Relaxed structures: amorphous La0.7Zr0.3O1N0.43 on 4H-SiC

The learned potential PET-MAD made the insulator by melting and quenching. DFT then relaxed each cell, the stacks only partly.

A periodic stack with two interfaces, and hydrogen caps where the channel is cut (C120H24La26N20O43Si120Zr11), relaxed in r2SCAN:
364
Lattice="9.2284 5.328 0 -9.2284 5.328 0 0 0 46.92" pbc="T T T"
Si 6.191 5.306 0.021
Si 1.475 7.992 0.044
Si -1.571 7.99 0.071
Si -0.036 10.593 0.085
Si -1.513 2.643 0.387
C 1.558 4.426 0.518
C 0.021 1.748 0.648
C -1.526 4.444 0.573
C 4.627 4.436 0.602
C -4.61 4.458 0.628
C -6.14 7.088 0.59
C -3.092 7.079 0.638
C -0.025 7.072 0.641
C 3.086 7.111 0.551
C 6.167 7.089 0.671
C -1.552 9.75 0.715
C 1.529 9.754 0.669
Si 1.551 4.441 2.45
Si 4.612 4.434 2.489
Si -4.62 4.45 2.501
Si -1.535 4.45 2.528
Si -6.145 7.104 2.482
Si -3.088 7.098 2.506
Si 0 7.094 2.512
Si 3.076 7.103 2.471
Si -1.544 9.759 2.549
Si 1.54 9.762 2.528
Si 0.011 1.77 2.554
Si 6.149 7.097 2.564
C -1.538 0.888 3.142
C 1.538 0.888 3.142
C -6.152 3.552 3.142
C -3.076 3.552 3.142
C 0 3.552 3.142
C 3.076 3.552 3.142
C 6.152 3.552 3.142
C -4.614 6.216 3.142
C -1.538 6.216 3.142
C 1.538 6.216 3.142
C 4.614 6.216 3.142
C 0 8.88 3.142
Si -1.538 0.888 5.036
Si 1.538 0.888 5.036
Si -6.152 3.552 5.036
Si -3.076 3.552 5.036
Si 0 3.552 5.036
Si 3.076 3.552 5.036
Si 6.152 3.552 5.036
Si -4.614 6.216 5.036
Si -1.538 6.216 5.036
Si 1.538 6.216 5.036
Si 4.614 6.216 5.036
Si 0 8.88 5.036
C -3.076 1.776 5.666
C 0 1.776 5.666
C 3.076 1.776 5.666
C -7.69 4.44 5.666
C -4.614 4.44 5.666
C -1.538 4.44 5.666
C 1.538 4.44 5.666
C 4.614 4.44 5.666
C 7.69 4.44 5.666
C -3.076 7.104 5.666
C 0 7.104 5.666
C 3.076 7.104 5.666
Si -3.076 1.776 7.554
Si 0 1.776 7.554
Si 3.076 1.776 7.554
Si -7.69 4.44 7.554
Si -4.614 4.44 7.554
Si -1.538 4.44 7.554
Si 1.538 4.44 7.554
Si 4.614 4.44 7.554
Si 7.69 4.44 7.554
Si -3.076 7.104 7.554
Si 0 7.104 7.554
Si 3.076 7.104 7.554
C 0 0 8.178
C -4.614 2.664 8.178
C -1.538 2.664 8.178
C 1.538 2.664 8.178
C 4.614 2.664 8.178
C -6.152 5.328 8.178
C -3.076 5.328 8.178
C 0 5.328 8.178
C 3.076 5.328 8.178
C 6.152 5.328 8.178
C -1.538 7.992 8.178
C 1.538 7.992 8.178
Si 0 0 10.071
Si -4.614 2.664 10.071
Si -1.538 2.664 10.071
Si 1.538 2.664 10.071
Si 4.614 2.664 10.071
Si -6.152 5.328 10.071
Si -3.076 5.328 10.071
Si 0 5.328 10.071
Si 3.076 5.328 10.071
Si 6.152 5.328 10.071
Si -1.538 7.992 10.071
Si 1.538 7.992 10.071
C -3.076 1.776 10.702
C 0 1.776 10.702
C 3.076 1.776 10.702
C -7.69 4.44 10.702
C -4.614 4.44 10.702
C -1.538 4.44 10.702
C 1.538 4.44 10.702
C 4.614 4.44 10.702
C 7.69 4.44 10.702
C -3.076 7.104 10.702
C 0 7.104 10.702
C 3.076 7.104 10.702
H -3.076 1.776 11.772
H 0 1.776 11.772
H 3.076 1.776 11.772
H -7.69 4.44 11.772
H -4.614 4.44 11.772
H -1.538 4.44 11.772
H 1.538 4.44 11.772
H 4.614 4.44 11.772
H 7.69 4.44 11.772
H -3.076 7.104 11.772
H 0 7.104 11.772
H 3.076 7.104 11.772
H -3.076 1.776 15.632
H 0 1.776 15.632
H 3.076 1.776 15.632
H -7.69 4.44 15.632
H -4.614 4.44 15.632
H -1.538 4.44 15.632
H 1.538 4.44 15.632
H 4.614 4.44 15.632
H 7.69 4.44 15.632
H -3.076 7.104 15.632
H 0 7.104 15.632
H 3.076 7.104 15.632
C -3.076 1.776 16.702
C 0 1.776 16.702
C 3.076 1.776 16.702
C -7.69 4.44 16.702
C -4.614 4.44 16.702
C -1.538 4.44 16.702
C 1.538 4.44 16.702
C 4.614 4.44 16.702
C 7.69 4.44 16.702
C -3.076 7.104 16.702
C 0 7.104 16.702
C 3.076 7.104 16.702
Si 0 0 17.333
Si -4.614 2.664 17.333
Si -1.538 2.664 17.333
Si 1.538 2.664 17.333
Si 4.614 2.664 17.333
Si -6.152 5.328 17.333
Si -3.076 5.328 17.333
Si 0 5.328 17.333
Si 3.076 5.328 17.333
Si 6.152 5.328 17.333
Si -1.538 7.992 17.333
Si 1.538 7.992 17.333
C 0 0 19.227
C -4.614 2.664 19.227
C -1.538 2.664 19.227
C 1.538 2.664 19.227
C 4.614 2.664 19.227
C -6.152 5.328 19.227
C -3.076 5.328 19.227
C 0 5.328 19.227
C 3.076 5.328 19.227
C 6.152 5.328 19.227
C -1.538 7.992 19.227
C 1.538 7.992 19.227
Si -3.076 1.776 19.85
Si 0 1.776 19.85
Si 3.076 1.776 19.85
Si -7.69 4.44 19.85
Si -4.614 4.44 19.85
Si -1.538 4.44 19.85
Si 1.538 4.44 19.85
Si 4.614 4.44 19.85
Si 7.69 4.44 19.85
Si -3.076 7.104 19.85
Si 0 7.104 19.85
Si 3.076 7.104 19.85
C -3.076 1.776 21.738
C 0 1.776 21.738
C 3.076 1.776 21.738
C -7.69 4.44 21.738
C -4.614 4.44 21.738
C -1.538 4.44 21.738
C 1.538 4.44 21.738
C 4.614 4.44 21.738
C 7.69 4.44 21.738
C -3.076 7.104 21.738
C 0 7.104 21.738
C 3.076 7.104 21.738
Si -1.538 0.888 22.369
Si 1.538 0.888 22.369
Si -6.152 3.552 22.369
Si -3.076 3.552 22.369
Si 0 3.552 22.369
Si 3.076 3.552 22.369
Si 6.152 3.552 22.369
Si -4.614 6.216 22.369
Si -1.538 6.216 22.369
Si 1.538 6.216 22.369
Si 4.614 6.216 22.369
Si 0 8.88 22.369
C -1.538 0.888 24.262
C 1.538 0.888 24.262
C -6.152 3.552 24.262
C -3.076 3.552 24.262
C 0 3.552 24.262
C 3.076 3.552 24.262
C 6.152 3.552 24.262
C -4.614 6.216 24.262
C -1.538 6.216 24.262
C 1.538 6.216 24.262
C 4.614 6.216 24.262
C 0 8.88 24.262
Si -3.066 1.79 24.834
Si 7.695 4.442 24.837
Si -0.007 7.091 24.842
Si 3.076 7.106 24.843
Si 0.007 1.788 24.913
Si -4.617 4.436 24.936
Si -1.531 4.444 24.898
Si 1.523 4.432 24.898
Si 4.602 4.431 24.886
Si -7.696 4.459 24.898
Si -3.077 7.102 24.933
Si -6.139 7.095 24.978
C -3.065 1.799 26.7
C 7.687 4.457 26.715
C 0.001 7.098 26.723
C 3.061 7.113 26.738
C 0.01 1.823 26.774
C -4.623 4.4 26.833
C 1.503 4.437 26.769
C -1.539 4.475 26.754
C -3.046 7.118 26.829
C -7.739 4.481 26.861
C 4.582 4.46 26.874
C -6.121 7.097 26.912
Si 6.163 5.36 26.993
Si 1.521 8.015 27.027
Si -1.544 2.717 27.418
Si -3.078 5.309 27.424
Si -0.022 5.336 27.434
Si 2.968 5.355 27.382
Si 4.622 7.927 27.43
Si -1.488 8.04 27.389
Si -0.102 0.104 27.497
Si 1.552 2.682 27.488
Si -6.134 5.283 27.625
Si -4.549 7.967 27.635
O -3.084 5.278 29.039
O 2.796 5.432 28.998
O 4.669 7.444 28.972
O -1.141 8.203 28.954
N -1.69 2.786 29.065
O 1.509 2.809 29.131
O -0.02 5.534 29.062
N -0.326 0.232 29.151
N -6.193 5.064 29.293
N -4.343 8.096 29.324
La 4.823 5.043 30.047
Zr -0.157 2.05 30.162
La 1.064 9.495 30.344
La -1.927 6.659 30.417
La -3.355 3.284 30.636
Zr 1.429 5.517 30.663
La -5.589 6.681 30.829
N 1.813 7.286 31.395
O 1.256 0.933 31.557
O 2.824 4.458 31.735
O 5.516 6.283 31.726
N -1.257 2.663 31.833
O -3.383 5.53 31.823
O -0.223 5.605 31.978
O -0.783 8.937 32.218
La 7.563 6.01 33.023
Zr 0.299 7.445 32.97
La 1.664 2.894 33.416
O -5.544 7.215 33.413
La 3.763 6.421 33.455
La -1.968 4.46 33.596
O -4.22 2.99 33.908
O 1.791 7.721 34.261
O 5.757 5.258 34.395
O -0.96 6.68 34.401
La -3.533 7.911 34.42
O -1.216 2.337 34.759
La -5.719 4.777 34.95
O -3.489 5.662 34.965
N 1.755 3.942 35.414
La 0.844 6.126 35.995
La 5.868 7.193 35.988
O 3.65 6.434 36.298
O -7.391 5.927 36.429
O -3.931 7.956 36.605
La 0.289 2.445 36.804
N -4.967 4.356 37.025
O -0.721 4.883 37.314
La -3 5.837 37.302
La 3.56 4.203 37.397
N -1.856 1.087 37.639
O 0.608 7.735 37.594
La 2.905 7.952 38.183
Zr -6.286 5.946 38.294
La -0.479 9.505 38.54
N 2.078 2.479 38.644
O 2.292 5.627 38.739
Zr 6.516 6.624 39.427
O -1.696 7.61 39.436
N -7.439 4.814 39.486
O 5.156 4.863 39.502
La 0.058 5.797 39.509
N -4.301 5.958 39.451
O -1.9 3.337 39.906
N 4.662 7.75 39.861
Zr -3.676 4.178 40.37
N 8.054 5.646 40.402
La -3.642 8.095 40.445
O 1.31 7.511 40.503
La 0.718 2.112 40.673
La 3.352 5.944 40.988
O 0.898 4.473 41.395
Zr 1.849 9.193 41.498
O -3.431 4.63 42.342
Zr 7.759 5.234 42.308
O -6.785 5.899 42.432
O 3.729 3.909 42.499
N 3.082 7.851 42.564
O -2.672 8.628 42.747
O 5.803 6.025 42.769
N 0.253 9.451 42.754
N -0.488 1.656 42.943
La -2.638 2.85 43.692
La 1.512 4.137 43.691
La -4.718 6.067 43.748
La -0.585 7.459 43.708
Zr 5.084 4.409 43.936
Zr 1.026 0.662 44.015
Zr 3.144 7.436 44.481
N 3.259 5.359 45.015
N 1.467 2.383 45.138
O 4.684 2.71 45.225
N -4.35 2.756 45.23
O -3.067 5.309 45.221
O -0.008 5.361 45.163
O -6.282 5.223 45.256
O 6.252 5.375 45.334
O 1.356 7.959 45.318
O -1.672 8.053 45.394
O -0.1 10.497 45.414
Si 1.555 2.614 46.808
Si -3.091 5.331 46.848
Si 0.024 5.328 46.807
Si 3.127 5.313 46.765
Si -4.549 2.708 46.907
Si -6.178 5.299 46.902
Si -4.596 7.987 46.882
